Relaxed structures: In0.9375Ga0.0625As/AlAs0.5Sb0.5 on InAs(001)

Each layer is strained to the substrate's lattice, and an alloy is one quasirandom cell.

A superlattice of the two layers (Al24As38GaIn23Sb10), relaxed in r2SCAN:
96
Lattice="8.6069 0 0 0 8.6069 0 0 0 35.2786" pbc="T T T"
In 0.006 4.287 0.628
In 8.586 0.017 0.667
In 4.323 0.08 0.733
In 4.296 4.216 0.692
As 2.134 0.03 2.213
As 6.473 0.022 2.241
As 2.134 4.271 2.208
As 6.472 4.282 2.188
In 6.456 6.442 3.714
In 2.152 6.454 3.706
In 2.13 2.151 3.795
In 6.477 2.166 3.767
As 0 6.451 5.242
As 4.304 6.451 5.239
As 4.322 2.155 5.295
As 8.588 2.155 5.336
In 4.327 4.328 6.806
In 8.585 4.337 6.821
In 4.328 8.582 6.801
In 8.583 8.572 6.815
As 2.156 4.307 8.298
As 2.155 8.603 8.297
As 6.452 4.406 8.392
As 6.452 8.503 8.391
In 2.153 2.153 9.815
In 6.455 2.151 9.822
In 2.153 6.453 9.817
Ga 6.453 6.455 9.823
As 4.4 6.451 11.245
As 8.51 6.452 11.248
As 0.004 2.155 11.34
As 4.3 2.155 11.341
In 4.326 4.331 12.833
In 8.584 4.328 12.838
In 4.313 8.578 12.817
In 8.598 8.582 12.823
As 2.155 4.331 14.35
As 6.452 8.597 14.346
As 6.452 4.314 14.394
As 2.156 8.578 14.351
In 6.439 2.127 15.873
In 2.165 2.153 15.862
In 2.151 6.453 15.926
In 6.457 6.481 15.905
As 4.309 2.138 17.445
As 8.599 2.136 17.395
As 4.319 6.471 17.466
As 8.593 6.469 17.464
Al 8.6 0.028 18.747
Al 4.399 4.302 18.724
Al 8.52 4.273 18.688
Al 4.31 0.004 18.78
As 2.133 0.022 20.093
As 6.471 0.017 20.087
As 6.476 4.283 20.105
Sb 2.139 4.293 20.151
Al 6.54 6.466 21.394
Al 6.467 2.135 21.459
Al 2.048 6.59 21.512
Al 2.145 2.028 21.57
As 4.343 2.101 22.843
As 8.572 2.114 22.847
Sb 4.332 6.485 22.905
As 8.559 6.498 22.858
Al 8.594 4.297 24.132
Al 8.498 0.014 24.241
Al 4.31 4.159 24.246
Al 4.428 0.126 24.358
Sb 2.123 0.04 25.742
As 6.502 0.052 25.736
Sb 2.111 4.257 25.742
Sb 6.49 4.272 25.752
Al 6.465 6.59 27.123
Al 6.572 2.036 27.244
Al 2.151 6.455 27.242
Al 2.017 2.143 27.363
Sb 4.336 2.118 28.736
Sb 4.35 6.496 28.741
Sb 8.567 6.484 28.743
As 8.555 2.106 28.752
Al 8.479 4.181 30.131
Al 8.593 0.107 30.245
Al 4.45 4.3 30.239
Al 4.311 0.011 30.353
As 2.111 0.044 31.624
As 6.492 0.031 31.641
Sb 2.123 4.279 31.579
As 6.504 4.268 31.647
Al 6.579 6.463 32.927
Al 6.466 2.138 33.028
Al 2.015 6.56 32.976
Al 2.149 2.067 33.081
Sb 4.308 6.47 34.332
As 4.319 2.128 34.352
As 8.597 2.134 34.359
As 8.589 6.476 34.379
